Relaxed crystal structures

SbBO4 (I41/amd), relaxed in HSE06:
{"group": "I4_1/amd", "origin": 2, "cell": {"a": 6.222, "c": 5.517}, "sites": [["Sb", "4a", 0, 0.75, 0.125], ["B", "4b", 0, 0.25, 0.375], ["O", "16h", 0, 0.0736, 0.1968]]}
